Relaxed structures: Fm-3m LaSe(100) on Pnma PtSi(100)

6 cells of LaSe(100) on 5 of PtSi(100), with [001] along [001]; the film is strained by −1.2% and −2.5% in the plane and +0.6% along its normal. The learned potential PET-MAD placed the film on the substrate, for up to three pairs of terminations. DFT then relaxed up to 6 Å on each side of the interface, with the rest of the substrate held and the rest of the film rigid, and the same atoms of each slab alone.

The interface (24 La, 50 Pt, 24 Se and 50 Si atoms), relaxed in r2SCAN+rVV10:
148
Lattice="0 5.9317 0 -18.0307 0 0 0 0 38.4" pbc="T T F"
Si -17.138 0.511 6.668
Si -13.532 0.511 6.668
Si -9.926 0.511 6.668
Si -6.319 0.511 6.668
Si -2.713 0.511 6.668
Pt -15.335 1.81 7.483
Pt -11.729 1.81 7.483
Pt -8.123 1.81 7.483
Pt -4.517 1.81 7.483
Pt -0.911 1.81 7.483
Pt -17.136 4.213 7.59
Pt -13.53 4.213 7.59
Pt -9.924 4.213 7.59
Pt -6.318 4.213 7.59
Pt -2.712 4.213 7.59
Si -15.331 5.472 8.432
Si -11.725 5.472 8.432
Si -8.119 5.472 8.432
Si -4.513 5.472 8.432
Si -0.907 5.472 8.432
Si -17.134 2.467 9.264
Si -13.527 2.467 9.264
Si -9.921 2.467 9.264
Si -6.315 2.467 9.264
Si -2.709 2.467 9.264
Pt -15.332 1.109 10.32
Pt -11.726 1.109 10.32
Pt -8.12 1.109 10.32
Pt -4.513 1.109 10.32
Pt -0.907 1.109 10.32
Pt -17.136 4.755 10.409
Pt -13.53 4.755 10.409
Pt -9.924 4.755 10.409
Pt -6.318 4.755 10.409
Pt -2.712 4.755 10.409
Si -15.331 3.408 11.284
Si -11.725 3.408 11.284
Si -8.119 3.408 11.284
Si -4.513 3.408 11.284
Si -0.907 3.408 11.284
Si -17.129 0.491 12.15
Si -13.523 0.491 12.15
Si -9.917 0.491 12.15
Si -6.311 0.491 12.15
Si -2.705 0.491 12.15
Pt -15.326 1.819 13.117
Pt -11.72 1.819 13.117
Pt -8.114 1.819 13.117
Pt -4.508 1.819 13.117
Pt -0.901 1.819 13.117
Pt -17.129 4.113 13.174
Pt -13.523 4.113 13.174
Pt -9.917 4.113 13.174
Pt -6.311 4.113 13.174
Pt -2.705 4.113 13.174
Si -15.326 5.441 14.14
Si -11.72 5.441 14.14
Si -8.114 5.441 14.14
Si -4.508 5.441 14.14
Si -0.901 5.441 14.14
Si -17.146 2.518 14.974
Si -13.524 2.509 14.971
Si -9.902 2.518 14.973
Si -6.298 2.524 14.989
Si -2.72 2.524 14.989
Pt -15.341 1.194 15.863
Pt -11.709 1.194 15.863
Pt -8.101 1.196 15.877
Pt -4.51 1.201 15.889
Pt -0.918 1.196 15.878
Pt -17.13 4.84 15.928
Pt -13.524 4.822 15.88
Pt -9.917 4.84 15.927
Pt -6.286 4.831 15.948
Pt -2.73 4.831 15.949
Si -15.364 3.444 16.982
Si -11.679 3.444 16.98
Si -8.117 3.489 16.961
Si -0.897 3.49 16.961
Si -4.507 3.465 17.064
Si -17.095 0.477 17.801
Si -13.519 0.463 17.753
Si -9.942 0.476 17.801
Si -6.3 0.504 17.837
Si -2.709 0.503 17.838
Pt -13.518 4.026 18.598
Pt -15.285 1.701 18.722
Pt -11.752 1.701 18.722
Pt -8.14 1.788 18.708
Pt -0.867 1.789 18.708
Pt -4.504 1.734 18.773
Pt -17.152 4.13 18.764
Pt -9.885 4.129 18.762
Pt -6.381 4.136 18.774
Pt -2.624 4.137 18.777
Si -15.227 5.335 19.553
Si -11.809 5.337 19.552
Si -4.504 5.343 19.637
Si -8.169 5.546 19.635
Si -0.837 5.549 19.635
La -13.511 3.247 21.425
La -7.459 3.219 21.442
La -1.532 3.217 21.441
La -16.613 0.342 21.814
La -10.408 0.343 21.807
La -4.495 0.414 22.379
Se -13.511 0.315 22.506
Se -16.563 3.289 22.534
Se -10.458 3.29 22.533
Se -7.429 0.288 22.596
Se -1.56 0.287 22.596
Se -4.495 3.347 22.577
Se -16.514 0.342 25.386
Se -10.504 0.342 25.386
La -13.509 0.34 25.457
Se -4.494 0.344 25.506
La -16.52 3.307 25.489
Se -13.509 3.304 25.454
La -10.497 3.307 25.488
Se -7.495 3.305 25.458
La -4.493 3.315 25.549
Se -1.491 3.304 25.458
La -7.51 0.34 25.556
La -1.477 0.339 25.557
Se -13.51 0.34 28.545
Se -7.5 0.34 28.545
Se -1.49 0.34 28.545
Se -16.515 3.306 28.545
Se -10.505 3.306 28.545
Se -4.495 3.306 28.545
La -16.514 0.34 28.594
La -10.504 0.34 28.594
La -4.494 0.34 28.594
La -13.509 3.306 28.594
La -7.499 3.306 28.594
La -1.489 3.306 28.594
La -13.514 0.345 31.457
La -7.504 0.345 31.457
La -1.493 0.345 31.457
La -16.519 3.311 31.457
La -10.509 3.311 31.457
La -4.498 3.311 31.457
Se -16.518 0.345 31.78
Se -10.508 0.345 31.78
Se -4.498 0.345 31.78
Se -13.513 3.311 31.78
Se -7.503 3.311 31.78
Se -1.493 3.311 31.78

The strained slab of Fm-3m LaSe(100) alone (24 La and 24 Se atoms), relaxed in r2SCAN+rVV10:
48
Lattice="0 5.9317 0 -18.0307 0 0 0 0 23.04" pbc="T T F"
Se -13.508 0.386 6.755
Se -7.497 0.386 6.755
Se -1.487 0.386 6.755
Se -16.513 3.351 6.755
Se -10.503 3.351 6.755
Se -4.492 3.351 6.755
La -16.513 0.386 7.1
La -10.502 0.386 7.1
La -4.492 0.386 7.1
La -13.508 3.351 7.1
La -7.497 3.351 7.1
La -1.487 3.351 7.1
La -13.506 0.383 9.913
La -7.496 0.383 9.913
La -1.486 0.383 9.913
La -16.511 3.349 9.913
La -10.501 3.349 9.913
La -4.491 3.349 9.913
Se -16.511 0.383 10.046
Se -10.501 0.383 10.046
Se -4.49 0.383 10.046
Se -13.506 3.349 10.046
Se -7.496 3.349 10.046
Se -1.485 3.349 10.046
Se -13.505 0.38 13.009
Se -7.495 0.38 13.009
Se -1.484 0.38 13.009
Se -16.51 3.346 13.009
Se -10.5 3.346 13.009
Se -4.489 3.346 13.009
La -16.509 0.38 13.058
La -10.499 0.38 13.058
La -4.488 0.38 13.058
La -13.504 3.346 13.058
La -7.494 3.346 13.058
La -1.483 3.346 13.058
La -13.508 0.386 15.922
La -7.498 0.386 15.922
La -1.488 0.386 15.922
La -16.514 3.351 15.922
La -10.503 3.351 15.922
La -4.493 3.351 15.922
Se -16.513 0.386 16.245
Se -10.502 0.386 16.245
Se -4.492 0.386 16.245
Se -13.508 3.351 16.245
Se -7.497 3.351 16.245
Se -1.487 3.351 16.245
